Relaxed structures from a DFT study of gaseous SbH2F; name: fluorodihydridoantimony

They can include metastable forms and fragments. An ion may have rearranged or come apart. Learned potentials proposed many of the starting structures.

The neutral form of SbH2F (1 F, 2 H and 1 Sb atoms, singlet), relaxed in ωB97X-D3(BJ):
4
pbc="F F F"
Sb -0.579 -0.027 -0.437
H 0.899 -0.778 -0.846
H 0.23 1.439 -0.104
F -0.549 -0.634 1.387

The cation of SbH2F (1 F, 2 H and 1 Sb atoms, charge +1, doublet), relaxed in ωB97X-D3(BJ):
4
pbc="F F F"
Sb -0.638 -0.769 -0.763
H 0.058 1.26 0.099
H -0.337 0.99 0.703
F 0.917 -1.481 -0.039

The anion of SbH2F (1 F, 2 H and 1 Sb atoms, charge -1, doublet), relaxed in ωB97X-D3(BJ):
4
pbc="F F F"
Sb -0.428 -0.221 -0.423
H 1.048 -0.61 -1.395
H 0.483 1.104 0.163
F -1.103 -0.272 1.655
